Relaxed structures from a DFT study of C on Si's site at the single Shockley stacking fault (4,2) on (0001) in SiC (P63mc)

They can include metastable forms and reference structures, such as a clean host or a free molecule. Learned potentials proposed many of the starting structures, and made any amorphous part.

A guest at one site (C145Si143), relaxed in r2SCAN:
288
Lattice="9.2357 -5.3322 0 0 10.6644 0 -1.5393 -0.8887 30.214" pbc="T T T"
Si 4.618 -2.666 0
Si 7.696 -2.666 0
Si 0 0 0
Si 3.079 0 0
Si 6.157 0 0
Si 1.539 2.666 0
Si 4.618 2.666 0
Si 7.696 2.666 0
Si 0 5.332 0
Si 3.079 5.332 0
Si 6.157 5.332 0
Si 1.539 7.998 0
C 4.618 -2.666 1.896
C 7.696 -2.666 1.896
C 0 0 1.896
C 3.079 0 1.896
C 6.157 0 1.896
C 1.539 2.666 1.896
C 4.618 2.666 1.896
C 7.696 2.666 1.896
C 0 5.332 1.896
C 3.079 5.332 1.896
C 6.157 5.332 1.896
C 1.539 7.998 1.896
Si 6.157 -3.555 2.522
Si 1.539 -0.889 2.522
Si 4.618 -0.889 2.523
Si 7.696 -0.889 2.522
Si 0 1.777 2.522
Si 3.079 1.777 2.522
Si 6.157 1.777 2.523
Si 1.539 4.443 2.523
Si 4.618 4.443 2.522
Si 7.696 4.443 2.522
Si 0 7.109 2.522
Si 3.078 7.109 2.522
C 6.157 -3.555 4.412
C 1.539 -0.889 4.412
C 4.618 -0.889 4.413
C 7.696 -0.889 4.413
C 0 1.777 4.412
C 3.079 1.777 4.412
C 6.157 1.777 4.413
C 1.54 4.443 4.413
C 4.618 4.444 4.413
C 7.696 4.443 4.412
C 0 7.109 4.412
C 3.078 7.109 4.413
Si 7.696 -4.444 5.04
Si 3.078 -1.777 5.04
Si 6.157 -1.778 5.041
Si 1.539 0.889 5.04
Si 4.618 0.889 5.041
Si 7.697 0.888 5.041
Si 0 3.554 5.04
Si 3.079 3.554 5.041
Si 6.157 3.555 5.04
Si 1.539 6.22 5.041
Si 4.618 6.221 5.041
Si 0 8.887 5.04
C 7.696 -4.444 6.93
C 3.077 -1.777 6.93
C 6.156 -1.778 6.931
C 1.54 0.889 6.93
C 4.618 0.89 6.931
C 7.697 0.888 6.931
C 0 3.553 6.93
C 3.08 3.554 6.931
C 6.158 3.555 6.93
C 1.538 6.22 6.931
C 4.618 6.222 6.931
C 0 8.887 6.93
Si 4.615 -2.664 7.566
Si 7.696 -2.666 7.563
Si 0 0 7.561
Si 3.079 0 7.563
Si 6.157 0 7.562
Si 1.54 2.666 7.563
Si 4.621 2.668 7.566
Si 7.697 2.666 7.563
Si 0 5.329 7.566
Si 3.079 5.332 7.562
Si 6.157 5.332 7.563
Si 1.539 7.998 7.563
C 4.611 -2.662 9.464
C 7.695 -2.667 9.458
C 0 0 9.455
C 3.079 0.002 9.458
C 6.157 0 9.456
C 1.541 2.665 9.458
C 4.625 2.67 9.464
C 7.698 2.665 9.458
C 0 5.324 9.464
C 3.079 5.332 9.456
C 6.157 5.334 9.458
C 1.538 7.997 9.458
Si 7.697 -4.444 10.082
Si 3.068 -1.771 10.094
Si 6.154 -1.776 10.083
Si 1.539 0.889 10.082
Si 4.62 0.891 10.083
Si 7.697 0.885 10.083
Si 0 3.543 10.094
Si 3.082 3.556 10.083
Si 6.167 3.561 10.094
Si 1.539 6.218 10.083
Si 4.615 6.223 10.083
Si 0 8.887 10.082
C 7.695 -4.443 11.967
C 3.057 -1.765 11.996
C 6.151 -1.776 11.97
C 1.541 0.89 11.967
C 4.622 0.893 11.97
C 7.698 0.882 11.97
C 0 3.53 11.996
C 3.085 3.556 11.97
C 6.178 3.567 11.996
C 1.537 6.215 11.97
C 4.613 6.226 11.97
C 0 8.885 11.967
Si 6.155 -3.553 12.594
Si 1.503 -0.868 12.627
Si 4.609 -0.884 12.599
Si 7.696 -0.899 12.599
Si 0 1.736 12.627
Si 3.081 1.779 12.594
Si 6.166 1.782 12.599
Si 1.539 4.434 12.599
Si 4.626 4.449 12.599
Si 7.732 4.464 12.627
Si 0 7.107 12.594
Si 3.07 7.114 12.598
C 6.149 -3.55 14.48
C 4.588 -0.88 14.483
C 7.703 -0.919 14.483
C 1.372 -0.792 14.548
C 0 1.585 14.548
C 3.086 1.782 14.48
C 6.18 1.799 14.483
C 1.532 4.413 14.483
C 4.648 4.453 14.483
C 7.863 4.54 14.548
C 0 7.101 14.48
C 3.056 7.131 14.483
Si 4.608 -2.661 15.105
Si 7.708 -2.715 15.112
C 0 0 15.106
Si 3.03 0.014 15.112
Si 6.157 0 15.108
Si 1.527 2.617 15.112
Si 4.627 2.671 15.105
Si 7.733 2.701 15.112
Si 0 5.322 15.105
Si 3.078 5.332 15.108
Si 6.205 5.346 15.112
Si 1.503 8.033 15.112
C 0 0 16.786
C 4.616 -2.665 16.989
C 7.694 -2.666 16.99
C 3.08 0.001 16.99
C 6.157 0 16.991
C 1.541 2.667 16.99
C 4.619 2.667 16.989
C 7.697 2.664 16.99
C 0 5.33 16.989
C 3.078 5.332 16.991
C 6.156 5.333 16.99
C 1.539 7.996 16.99
Si 7.712 -4.453 17.57
Si 3.077 -1.777 17.617
Si 6.156 -1.779 17.619
Si 1.523 0.879 17.57
Si 4.617 0.89 17.619
Si 7.698 0.888 17.619
Si 0 3.553 17.617
Si 3.079 3.553 17.619
Si 6.158 3.555 17.617
Si 1.538 6.221 17.619
Si 4.618 6.222 17.619
Si 0 8.906 17.57
C 7.71 -4.452 19.48
C 3.08 -1.778 19.508
C 6.158 -1.779 19.51
C 1.525 0.88 19.48
C 4.616 0.888 19.51
C 7.697 0.89 19.51
C 0 3.556 19.508
C 3.077 3.553 19.51
C 6.155 3.554 19.508
C 1.538 6.222 19.51
C 4.619 6.221 19.51
C 0 8.903 19.48
Si 4.618 -2.667 20.135
Si 7.699 -2.671 20.123
Si 0 0 20.127
Si 3.072 0 20.123
Si 6.157 0 20.135
Si 1.536 2.661 20.123
Si 4.617 2.666 20.135
Si 7.699 2.671 20.123
Si 0 5.333 20.135
Si 3.078 5.332 20.135
Si 6.163 5.332 20.123
Si 1.536 8.004 20.123
C 4.617 -2.666 22.022
C 7.696 -2.67 22.015
C 0 0 22.017
C 3.075 0.002 22.015
C 6.157 0 22.022
C 1.539 2.662 22.015
C 4.619 2.666 22.022
C 7.699 2.668 22.015
C 0 5.331 22.022
C 3.078 5.332 22.021
C 6.16 5.334 22.015
C 1.536 8 22.015
Si 6.157 -3.555 22.651
Si 1.538 -0.888 22.651
Si 4.616 -0.888 22.651
Si 7.696 -0.891 22.651
Si 0 1.776 22.651
Si 3.078 1.777 22.651
Si 6.159 1.778 22.651
Si 1.539 4.441 22.651
Si 4.62 4.445 22.651
Si 7.697 4.444 22.651
Si 0 7.11 22.651
Si 3.076 7.11 22.651
C 6.157 -3.555 24.547
C 1.539 -0.889 24.546
C 4.616 -0.888 24.546
C 7.696 -0.891 24.546
C 0 1.777 24.546
C 3.078 1.777 24.547
C 6.158 1.778 24.546
C 1.539 4.442 24.546
C 4.619 4.444 24.546
C 7.696 4.443 24.546
C 0 7.109 24.547
C 3.077 7.11 24.546
Si 4.617 -2.666 25.173
Si 7.696 -2.667 25.174
Si 0 0 25.173
Si 3.078 0 25.174
Si 6.157 0 25.172
Si 1.539 2.665 25.174
Si 4.618 2.666 25.173
Si 7.697 2.666 25.174
Si 0 5.331 25.173
Si 3.078 5.332 25.172
Si 6.157 5.332 25.174
Si 1.539 7.998 25.174
C 4.618 -2.666 27.063
C 7.696 -2.667 27.063
C 0 0 27.063
C 3.078 0 27.063
C 6.157 0 27.063
C 1.539 2.666 27.063
C 4.618 2.666 27.063
C 7.696 2.666 27.063
C 0 5.332 27.063
C 3.078 5.332 27.063
C 6.157 5.332 27.063
C 1.539 7.998 27.063
Si 7.696 -4.444 27.692
Si 3.078 -1.778 27.692
Si 6.157 -1.778 27.691
Si 1.539 0.888 27.692
Si 4.618 0.888 27.691
Si 7.696 0.888 27.691
Si 0 3.554 27.692
Si 3.078 3.554 27.691
Si 6.157 3.554 27.691
Si 1.539 6.22 27.691
Si 4.618 6.221 27.691
Si 0 8.887 27.692
C 7.696 -4.444 29.581
C 3.079 -1.778 29.581
C 6.157 -1.778 29.581
C 1.539 0.888 29.582
C 4.618 0.888 29.581
C 7.696 0.888 29.581
C 0 3.554 29.581
C 3.079 3.554 29.581
C 6.157 3.554 29.581
C 1.539 6.22 29.581
C 4.618 6.221 29.581
C 0 8.887 29.581

A guest at one site (C145Si143), relaxed in r2SCAN:
288
Lattice="9.2357 -5.3322 0 0 10.6644 0 -1.5393 -0.8887 30.214" pbc="T T T"
Si 0.001 -0.001 -0.003
Si 3.079 -0.001 -0.003
Si 6.158 -0.001 -0.003
Si 1.54 2.665 -0.003
Si 4.618 2.665 -0.003
Si 3.079 5.332 -0.003
C 4.619 -2.667 1.892
C 7.697 -2.667 1.892
C 0.001 -0.001 1.893
C 3.079 -0.001 1.893
C 6.158 -0.001 1.893
C 1.54 2.665 1.893
C 4.618 2.665 1.893
C 7.697 2.665 1.892
C 0.001 5.332 1.892
C 3.079 5.332 1.893
C 6.158 5.332 1.892
C 1.54 7.998 1.892
Si 6.158 -3.555 2.519
Si 1.54 -0.889 2.519
Si 4.618 -0.889 2.519
Si 7.697 -0.889 2.519
Si 0.001 1.777 2.519
Si 3.079 1.777 2.519
Si 6.158 1.777 2.519
Si 1.54 4.443 2.519
Si 4.618 4.443 2.519
Si 7.697 4.443 2.519
Si 0.001 7.109 2.519
Si 3.079 7.109 2.519
C 6.158 -3.555 4.409
C 1.54 -0.889 4.409
C 4.618 -0.889 4.409
C 7.697 -0.889 4.409
C 0.001 1.777 4.409
C 3.079 1.777 4.409
C 6.158 1.777 4.409
C 1.54 4.443 4.409
C 4.618 4.443 4.409
C 7.697 4.443 4.409
C 0.001 7.109 4.409
C 3.079 7.109 4.409
Si 7.697 -4.444 5.037
Si 3.079 -1.778 5.037
Si 6.158 -1.778 5.037
Si 1.54 0.888 5.037
Si 4.618 0.888 5.037
Si 7.697 0.888 5.037
Si 0 3.554 5.037
Si 3.079 3.554 5.037
Si 6.158 3.554 5.037
Si 1.54 6.22 5.037
Si 4.618 6.22 5.037
Si 0.001 8.886 5.037
C 7.697 -4.444 6.927
C 3.079 -1.778 6.927
C 6.158 -1.778 6.927
C 1.54 0.888 6.927
C 4.618 0.888 6.927
C 7.697 0.888 6.927
C 0 3.554 6.927
C 3.079 3.554 6.927
C 6.158 3.554 6.927
C 1.54 6.22 6.927
C 4.618 6.22 6.927
C 0.001 8.886 6.927
Si 4.618 -2.667 7.559
Si 7.696 -2.666 7.561
Si 0 -0.001 7.56
Si 3.079 -0.001 7.56
Si 6.158 -0.001 7.559
Si 1.54 2.665 7.56
Si 4.619 2.666 7.561
Si 7.697 2.666 7.559
Si 0.001 5.331 7.559
Si 3.079 5.331 7.559
Si 6.158 5.331 7.559
Si 1.54 7.997 7.561
C 4.618 -2.667 9.455
C 7.695 -2.666 9.458
C 0 -0.001 9.455
C 3.079 -0.001 9.455
C 6.157 0 9.455
C 1.54 2.666 9.455
C 4.62 2.666 9.458
C 7.697 2.665 9.455
C 0 5.331 9.455
C 3.079 5.331 9.455
C 6.158 5.332 9.455
C 1.54 7.996 9.458
Si 7.697 -4.444 10.082
Si 3.079 -1.779 10.082
Si 6.155 -1.776 10.084
Si 1.54 0.888 10.08
Si 4.619 0.888 10.082
Si 7.697 0.888 10.08
Si 0 3.554 10.082
Si 3.079 3.554 10.082
Si 6.161 3.556 10.084
Si 1.54 6.217 10.084
Si 4.618 6.22 10.08
Si 0 8.886 10.082
C 7.696 -4.443 11.971
C 3.078 -1.779 11.971
C 6.151 -1.774 11.976
C 1.54 0.888 11.969
C 4.619 0.89 11.971
C 7.697 0.888 11.968
C -0.001 3.554 11.971
C 3.081 3.554 11.971
C 6.165 3.558 11.977
C 1.54 6.212 11.977
C 4.618 6.22 11.968
C 0.002 8.885 11.971
Si 6.155 -3.554 12.598
Si 1.54 -0.889 12.597
Si 4.608 -0.884 12.609
Si 7.694 -0.888 12.598
Si 0.001 1.777 12.597
Si 3.079 1.777 12.597
Si 6.16 1.779 12.598
Si 1.54 4.431 12.609
Si 4.621 4.444 12.598
Si 7.707 4.449 12.609
Si 0.001 7.105 12.598
Si 3.079 7.105 12.598
C 6.153 -3.551 14.486
C 1.54 -0.891 14.482
C 4.597 -0.877 14.511
C 7.69 -0.888 14.486
C -0.001 1.778 14.482
C 3.081 1.778 14.482
C 6.163 1.781 14.486
C 1.54 4.418 14.511
C 4.625 4.445 14.486
C 7.718 4.455 14.511
C 0.002 7.102 14.486
C 3.077 7.102 14.486
Si 4.609 -2.662 15.114
Si 7.694 -2.665 15.108
Si 0.035 0.019 15.141
Si 3.044 0.019 15.141
Si 6.149 0.005 15.114
Si 1.54 2.625 15.141
Si 4.622 2.667 15.108
Si 7.706 2.67 15.114
Si 0 5.321 15.114
Si 3.079 5.321 15.114
Si 6.166 5.337 15.114
Si 1.54 7.994 15.108
C 7.687 -2.661 16.992
C 4.594 -2.645 16.998
C 6.126 0.009 16.998
C 4.628 2.671 16.992
C 7.721 2.688 16.998
C 0.008 5.299 16.998
C 3.072 5.299 16.998
C 6.189 5.341 16.998
C 1.54 7.986 16.992
C 0.169 0.096 17.06
C 2.911 0.096 17.06
C 1.54 2.471 17.06
Si 7.746 -4.425 17.632
Si 6.147 -1.772 17.626
Si 3.038 -1.745 17.632
C 1.54 0.888 17.617
Si 4.57 0.907 17.632
Si 7.697 0.888 17.627
Si 0.008 3.502 17.632
Si 3.071 3.502 17.632
Si 6.169 3.56 17.626
Si 1.54 6.208 17.626
Si 4.618 6.22 17.627
Si 0.041 8.919 17.632
C 1.54 0.888 19.313
C 7.695 -4.438 19.516
C 3.075 -1.782 19.516
C 6.155 -1.776 19.516
C 4.62 0.894 19.516
C 7.697 0.888 19.515
C -0.005 3.552 19.516
C 3.085 3.552 19.516
C 6.161 3.556 19.516
C 1.54 6.217 19.516
C 4.618 6.22 19.515
C 0.005 8.882 19.516
Si 4.615 -2.666 20.136
Si 7.694 -2.665 20.142
Si 0.016 0.008 20.085
Si 3.064 0.008 20.085
Si 6.156 0.002 20.136
Si 1.54 2.648 20.085
Si 4.621 2.667 20.142
Si 7.7 2.666 20.136
Si -0.001 5.329 20.136
Si 3.08 5.329 20.136
Si 6.16 5.334 20.136
Si 1.54 7.994 20.142
C 4.616 -2.666 22.022
C 7.695 -2.666 22.025
C 0.015 0.008 21.99
C 3.065 0.008 21.99
C 6.156 0.002 22.022
C 1.54 2.649 21.99
C 4.62 2.667 22.025
C 7.7 2.666 22.022
C -0.001 5.329 22.022
C 3.08 5.329 22.022
C 6.159 5.334 22.022
C 1.54 7.995 22.025
Si 1.54 -0.887 22.642
Si 4.61 -0.884 22.639
Si 0.003 1.775 22.642
Si 3.077 1.775 22.642
Si 1.54 4.433 22.639
Si 7.705 4.448 22.639
Si 6.157 -3.553 22.655
Si 7.695 -0.889 22.655
Si 6.159 1.779 22.655
Si 4.621 4.443 22.655
Si 0.002 7.107 22.655
Si 3.078 7.107 22.655
C 6.157 -3.554 24.548
C 1.54 -0.888 24.54
C 4.613 -0.886 24.538
C 7.695 -0.889 24.548
C 0.002 1.776 24.54
C 3.078 1.776 24.54
C 6.159 1.778 24.548
C 1.54 4.437 24.538
C 4.62 4.443 24.548
C 7.702 4.446 24.538
C 0.001 7.107 24.548
C 3.079 7.107 24.548
Si 4.617 -2.665 25.17
Si 7.698 -2.667 25.171
Si 0.003 0.001 25.169
Si 3.077 0.001 25.169
Si 6.155 0 25.17
Si 1.54 2.663 25.169
Si 4.618 2.665 25.171
Si 7.699 2.667 25.17
Si 0.001 5.329 25.17
Si 3.078 5.329 25.17
Si 6.16 5.332 25.17
Si 1.54 7.998 25.171
C 4.618 -2.665 27.06
C 7.698 -2.667 27.06
C 0.001 0 27.059
C 3.079 0 27.059
C 6.157 -0.001 27.06
C 1.54 2.665 27.059
C 4.618 2.665 27.061
C 7.697 2.667 27.06
C 0.002 5.331 27.06
C 3.078 5.331 27.06
C 6.159 5.331 27.06
C 1.54 7.999 27.06
Si 7.698 -4.444 27.689
Si 3.079 -1.777 27.689
Si 6.158 -1.778 27.688
Si 1.54 0.888 27.688
Si 4.618 0.888 27.689
Si 7.697 0.888 27.687
Si 0.001 3.554 27.689
Si 3.079 3.554 27.689
Si 6.158 3.554 27.688
Si 1.54 6.221 27.688
Si 4.618 6.22 27.687
Si 0.001 8.887 27.689
C 7.697 -4.444 29.578
C 3.079 -1.778 29.578
C 6.158 -1.778 29.578
C 1.54 0.888 29.578
C 4.618 0.888 29.578
C 7.697 0.888 29.577
C 0.001 3.554 29.578
C 3.079 3.554 29.578
C 6.158 3.554 29.578
C 1.54 6.22 29.578
C 4.618 6.22 29.577
C 0.001 8.887 29.578
Si 3.079 -3.555 30.211
Si 6.158 -3.556 30.211
Si 6.158 1.777 30.211
Si -1.539 4.443 30.211
Si 4.618 4.443 30.211
Si 0.001 7.109 30.211

A guest at one site (C145Si143), relaxed in r2SCAN:
288
Lattice="9.2357 -5.3322 0 0 10.6644 0 -1.5393 -0.8887 30.214" pbc="T T T"
Si 4.618 -2.667 0.004
Si 7.696 -2.666 0.004
Si 0 0 0.003
Si 3.079 0 0.003
Si 6.157 0 0.003
Si 1.539 2.666 0.003
Si 4.618 2.666 0.003
Si 7.697 2.666 0.004
Si 0 5.332 0.004
Si 3.078 5.332 0.003
Si 6.157 5.332 0.004
Si 1.539 7.998 0.004
C 4.618 -2.667 1.9
C 7.696 -2.666 1.9
C 0 0 1.898
C 3.078 0 1.898
C 6.157 0 1.898
C 1.539 2.666 1.898
C 4.618 2.666 1.898
C 7.697 2.666 1.9
C 0 5.332 1.9
C 3.078 5.332 1.898
C 6.157 5.332 1.9
C 1.539 7.998 1.9
Si 6.157 -3.555 2.528
Si 1.539 -0.889 2.525
Si 4.618 -0.889 2.525
Si 7.696 -0.889 2.526
Si 0 1.777 2.525
Si 3.078 1.777 2.524
Si 6.157 1.777 2.525
Si 1.539 4.443 2.525
Si 4.618 4.443 2.525
Si 7.697 4.444 2.526
Si 0 7.109 2.528
Si 3.078 7.109 2.526
C 6.157 -3.555 4.42
C 1.539 -0.889 4.414
C 4.617 -0.889 4.414
C 7.695 -0.888 4.416
C 0 1.777 4.414
C 3.078 1.777 4.413
C 6.157 1.777 4.414
C 1.539 4.443 4.414
C 4.618 4.443 4.414
C 7.697 4.444 4.416
C 0 7.109 4.42
C 3.078 7.109 4.416
Si 7.698 -4.444 5.046
Si 3.078 -1.778 5.042
Si 6.156 -1.776 5.046
Si 1.539 0.889 5.041
Si 4.617 0.889 5.041
Si 7.694 0.888 5.046
Si 0 3.555 5.042
Si 3.078 3.554 5.041
Si 6.157 3.555 5.042
Si 1.54 6.219 5.046
Si 4.616 6.219 5.046
Si 0.001 8.889 5.046
C 7.701 -4.443 6.937
C 3.078 -1.778 6.931
C 6.154 -1.774 6.937
C 1.542 0.89 6.929
C 4.615 0.89 6.929
C 7.692 0.889 6.937
C -0.001 3.555 6.931
C 3.078 3.552 6.929
C 6.158 3.555 6.931
C 1.541 6.217 6.937
C 4.616 6.217 6.937
C 0.002 8.891 6.937
Si 4.616 -2.669 7.565
Si 7.695 -2.664 7.565
Si 0.01 0.006 7.575
Si 3.078 0.001 7.562
Si 6.146 0.006 7.575
Si 1.54 2.666 7.562
Si 4.617 2.666 7.562
Si 7.698 2.668 7.565
Si -0.003 5.332 7.565
Si 3.078 5.32 7.575
Si 6.16 5.332 7.565
Si 1.541 7.996 7.565
C 4.615 -2.673 9.458
C 7.692 -2.661 9.458
C 0.022 0.013 9.482
C 3.078 -0.002 9.453
C 6.135 0.013 9.482
C 1.537 2.667 9.453
C 4.619 2.667 9.453
C 7.7 2.672 9.458
C -0.007 5.333 9.458
C 3.078 5.306 9.482
C 6.164 5.333 9.458
C 1.542 7.992 9.458
Si 7.705 -4.438 10.083
Si 3.078 -1.78 10.079
Si 6.148 -1.773 10.083
Si 1.575 0.909 10.112
Si 4.581 0.909 10.112
Si 7.687 0.894 10.083
Si 3.078 3.513 10.112
Si -0.003 3.556 10.079
Si 6.159 3.556 10.079
Si 1.539 6.21 10.083
Si 4.618 6.21 10.083
Si 0.009 8.892 10.083
C 7.726 -4.435 11.967
C 3.078 -1.786 11.965
C 6.134 -1.756 11.967
C 7.666 0.897 11.967
C 1.706 0.985 12.032
C 4.451 0.985 12.032
C 3.078 3.362 12.032
C -0.008 3.559 11.965
C 6.164 3.559 11.965
C 1.546 6.19 11.967
C 4.61 6.19 11.967
C 0.022 8.908 11.967
Si 6.157 -3.555 12.592
Si 1.575 -0.854 12.597
Si 4.581 -0.854 12.597
Si 7.687 -0.884 12.59
Si 0.048 1.791 12.597
C 3.078 1.777 12.591
Si 6.108 1.791 12.597
Si 1.551 4.394 12.597
Si 4.605 4.394 12.597
Si 7.705 4.448 12.59
Si 0 7.109 12.592
Si 3.078 7.099 12.59
C 3.078 1.777 14.269
C 6.157 -3.555 14.475
C 1.539 -0.89 14.476
C 4.618 -0.89 14.476
C 7.695 -0.888 14.476
C -0.001 1.778 14.476
C 6.158 1.778 14.476
C 1.538 4.444 14.476
C 4.619 4.444 14.476
C 7.698 4.444 14.476
C 0 7.109 14.475
C 3.078 7.108 14.476
Si 3.078 0.018 15.05
Si 1.555 2.657 15.05
Si 4.602 2.657 15.05
Si 4.617 -2.666 15.098
Si 7.697 -2.666 15.098
Si 0.001 0 15.099
Si 6.156 0 15.099
Si 7.696 2.666 15.098
Si 0 5.331 15.098
Si 3.078 5.33 15.099
Si 6.157 5.331 15.098
Si 1.54 7.998 15.098
C 4.618 -2.665 16.984
C 7.697 -2.668 16.984
C 0 -0.001 16.985
C 3.078 0.017 16.954
C 6.157 -0.001 16.985
C 1.554 2.657 16.954
C 4.603 2.657 16.954
C 7.695 2.664 16.984
C 0.002 5.332 16.984
C 3.078 5.332 16.985
C 6.155 5.332 16.984
C 1.538 8 16.984
Si 7.696 -4.446 17.616
Si 3.078 -1.768 17.601
Si 6.159 -1.777 17.616
Si 1.542 0.89 17.605
Si 4.615 0.89 17.605
Si 7.697 0.887 17.616
Si 0.008 3.55 17.601
Si 6.149 3.55 17.601
Si 3.078 3.551 17.605
Si 1.54 6.222 17.616
Si 4.616 6.222 17.616
Si -0.002 8.887 17.616
C 7.696 -4.445 19.509
C 3.079 -1.772 19.5
C 6.158 -1.778 19.509
C 1.54 0.889 19.503
C 4.617 0.889 19.503
C 7.697 0.887 19.509
C 0.005 3.551 19.5
C 3.079 3.553 19.503
C 6.152 3.551 19.5
C 1.54 6.222 19.509
C 4.617 6.222 19.509
C -0.001 8.887 19.509
Si 4.617 -2.664 20.131
Si 7.699 -2.667 20.131
Si 0.001 0 20.132
Si 3.079 0.002 20.131
Si 6.156 0 20.132
Si 1.541 2.665 20.131
Si 4.616 2.665 20.131
Si 7.694 2.665 20.131
Si 0.002 5.33 20.131
Si 3.079 5.331 20.132
Si 6.155 5.33 20.131
Si 1.54 8 20.131
C 4.617 -2.666 22.021
C 7.697 -2.666 22.021
C 0.001 0 22.022
C 3.079 0 22.021
C 6.156 0 22.022
C 1.54 2.665 22.021
C 4.617 2.665 22.021
C 7.695 2.666 22.021
C 0 5.331 22.021
C 3.079 5.331 22.022
C 6.157 5.331 22.021
C 1.54 7.999 22.021
Si 6.157 -3.555 22.653
Si 1.54 -0.889 22.655
Si 4.617 -0.889 22.655
Si 7.696 -0.889 22.654
Si 0 1.777 22.655
Si 3.079 1.777 22.655
Si 6.157 1.777 22.655
Si 1.539 4.443 22.655
Si 4.618 4.443 22.655
Si 7.697 4.443 22.654
Si 0 7.109 22.653
Si 3.079 7.109 22.654
C 6.157 -3.555 24.549
C 1.539 -0.889 24.55
C 4.618 -0.889 24.55
C 7.696 -0.889 24.55
C 0 1.777 24.55
C 6.157 1.777 24.55
C 1.539 4.443 24.55
C 4.618 4.443 24.55
C 7.697 4.443 24.55
C 0 7.109 24.549
C 3.079 7.109 24.55
C 3.079 1.777 24.55
Si 4.618 -2.666 25.176
Si 7.696 -2.666 25.176
Si 0 0 25.176
Si 3.079 0 25.177
Si 6.157 0 25.176
Si 1.539 2.666 25.177
Si 4.618 2.666 25.177
Si 7.696 2.666 25.176
Si 0 5.332 25.176
Si 3.079 5.332 25.176
Si 6.157 5.332 25.176
Si 1.539 7.998 25.176
C 4.618 -2.666 27.066
C 7.696 -2.666 27.066
C 0 0 27.066
C 3.079 0 27.067
C 6.157 0 27.066
C 1.539 2.666 27.067
C 4.618 2.666 27.066
C 7.696 2.666 27.066
C 0 5.332 27.066
C 3.079 5.332 27.066
C 6.157 5.332 27.066
C 1.539 7.998 27.066
Si 7.696 -4.444 27.695
Si 3.079 -1.778 27.694
Si 6.157 -1.778 27.695
Si 1.539 0.888 27.695
Si 4.618 0.888 27.695
Si 7.696 0.888 27.695
Si 0 3.555 27.694
Si 3.079 3.555 27.695
Si 6.157 3.555 27.695
Si 1.539 6.221 27.695
Si 4.618 6.221 27.695
Si 0 8.887 27.695
C 7.696 -4.444 29.584
C 3.079 -1.778 29.584
C 6.157 -1.778 29.585
C 1.539 0.889 29.584
C 4.618 0.889 29.584
C 7.696 0.889 29.584
C 0 3.555 29.584
C 3.079 3.555 29.584
C 6.157 3.555 29.584
C 1.539 6.221 29.585
C 4.618 6.221 29.584
C 0 8.887 29.584
